Relaxed structures: P4/mmm MnPt(101) on R3m NiS(10-11)

1 cell of MnPt(101) on 1 of NiS(10-11), with [11-1] along [01-1-1]; the film is strained by +3.5% and +2.6% in the plane and −3.4% along its normal. The learned potential PET-MAD placed the film on the substrate, for up to three pairs of terminations. DFT then relaxed up to 6 Å on each side of the interface, with the rest of the substrate held and the rest of the film rigid, and the same atoms of each slab alone.

The interface (12 Mn, 12 Ni, 12 Pt and 12 S atoms), relaxed in r2SCAN+rVV10:
48
Lattice="5.5662 0 0 2.492 4.9771 0 0 0 36" pbc="T T F"
S 3.323 0.332 6.528
S 6.266 2.148 6.53
Ni 2.624 2.098 7.509
Ni 4.999 3.562 7.508
Ni 4.888 1.089 7.955
S 2.996 4.151 8.288
S 3.109 1.047 9.454
S 5.725 2.662 9.454
Ni 2.255 3.002 10.145
Ni 4.359 4.3 10.143
Ni 4.359 1.95 11.043
S 5.534 0.052 11.31
S 2.449 2.012 12.345
S 5.16 3.681 12.348
Ni 1.295 0.273 13.116
Ni 7.236 3.935 13.115
Ni 3.791 2.89 13.923
S 4.938 0.947 14.189
S 1.827 2.96 15.271
S 4.654 4.688 15.27
Ni 0.759 1.195 15.95
Ni 6.702 4.857 16.092
Ni 3.347 3.712 16.673
S 4.52 1.878 17.068
Mn 0.658 0.775 18.619
Pt 3.35 0.801 18.79
Pt 1.88 3.301 18.773
Mn 4.725 3.391 18.832
Pt 5.905 2.34 20.947
Mn 3.126 2.382 20.926
Mn 7.149 4.846 20.904
Pt 4.354 4.881 20.943
Mn 1.613 1.441 23.14
Pt 4.386 1.431 23.13
Pt 2.848 3.93 23.123
Mn 5.629 3.923 23.118
Pt 2.863 0.498 25.32
Mn 5.646 0.498 25.32
Mn 4.109 2.987 25.32
Pt 6.893 2.987 25.32
Mn 2.599 2.054 27.478
Pt 5.382 2.054 27.478
Pt 3.845 4.542 27.478
Mn 6.628 4.542 27.478
Mn 1.089 1.121 29.637
Pt 3.872 1.121 29.637
Pt 2.335 3.61 29.637
Mn 5.118 3.61 29.637

The strained slab of P4/mmm MnPt(101) alone (12 Mn and 12 Pt atoms), relaxed in r2SCAN+rVV10:
24
Lattice="5.5662 0 0 2.492 4.9771 0 0 0 24" pbc="T T F"
Mn 0.607 0.968 6.447
Mn 4.643 3.446 6.447
Pt 3.427 0.984 6.569
Pt 1.89 3.472 6.57
Mn 3.051 2.468 8.677
Pt 5.815 2.458 8.692
Pt 4.275 4.945 8.688
Mn 7.079 4.96 8.677
Mn 1.533 1.53 10.875
Pt 4.313 1.531 10.893
Pt 2.775 4.019 10.892
Mn 5.56 4.022 10.875
Pt 2.785 0.587 13.079
Mn 5.568 0.587 13.079
Mn 4.031 3.075 13.079
Pt 6.814 3.075 13.079
Mn 2.521 2.143 15.238
Pt 5.304 2.143 15.238
Pt 3.767 4.631 15.238
Mn 6.55 4.631 15.238
Mn 1.01 1.21 17.397
Pt 3.793 1.21 17.397
Pt 2.256 3.698 17.397
Mn 5.039 3.698 17.397
